Relaxed structures from a DFT study of the gas-phase abstraction Pt(CH3)2(cod) + OH → Pt(CH2)(CH3)(cod) + H2O; cod: 1,5-cyclooctadiene

They can include metastable forms and fragments. Learned potentials proposed many of the starting structures.

The products' complex (10 C, 19 H, 1 O and 1 Pt atoms, doublet), relaxed in ωB97X-D3(BJ):
31
pbc="F F F"
Pt -0.217 -0.04 -0.978
C 0.925 0.286 -2.568
H 2.017 0.143 -2.545
H 0.815 2.27 -1.031
H 0.545 0.608 -3.548
C -1.812 0.528 -2.145
H -1.841 -0.07 -3.07
H -2.779 0.406 -1.626
H -1.718 1.587 -2.442
C 1.514 -0.055 0.475
H 2.267 0.56 -0.026
C 1.319 -1.337 -0.01
H 1.952 -1.657 -0.844
C 0.557 -2.452 0.674
H 1.225 -2.987 1.374
H 0.282 -3.18 -0.105
C -0.72 -1.995 1.401
H -0.488 -1.649 2.419
H -1.384 -2.864 1.525
C -1.479 -0.908 0.655
H -2.385 -1.226 0.129
C -1.325 0.454 0.875
H -2.13 1.111 0.53
C -0.334 1.107 1.815
H -0.757 1.139 2.836
H -0.218 2.15 1.486
C 1.056 0.444 1.837
H 1.088 -0.384 2.559
H 1.786 1.187 2.191
O 1.101 3.08 -0.572
H 1.14 3.744 -1.271

The reactants' complex (10 C, 19 H, 1 O and 1 Pt atoms, doublet), relaxed in ωB97X-D3(BJ):
31
pbc="F F F"
Pt 0.573 -0.595 -0.567
C 2.399 -0.264 -1.427
H 2.447 -0.722 -2.427
H 3.171 -0.725 -0.789
H 2.619 0.809 -1.531
C -0.272 -0.097 -2.524
H -1.328 0.184 -2.425
H -0.173 -1.016 -3.115
H 0.309 0.724 -2.965
C 1.01 0.801 1.006
H 2.096 0.94 1.033
C 0.313 1.444 -0.05
H 0.912 2.059 -0.729
C -1.154 1.833 -0.005
H -1.282 2.751 0.598
H -1.449 2.1 -1.031
C -2.09 0.724 0.516
H -2.229 0.816 1.604
H -3.089 0.864 0.077
C -1.617 -0.687 0.202
H -2.121 -1.218 -0.609
C -0.815 -1.437 1.034
H -0.732 -2.505 0.812
C -0.224 -0.987 2.356
H 0.58 -1.695 2.607
H -0.984 -1.087 3.153
C 0.358 0.436 2.338
H -0.416 1.182 2.577
H 1.111 0.521 3.136
O 0.69 -2.521 -1.099
H 1.387 -2.633 -1.754
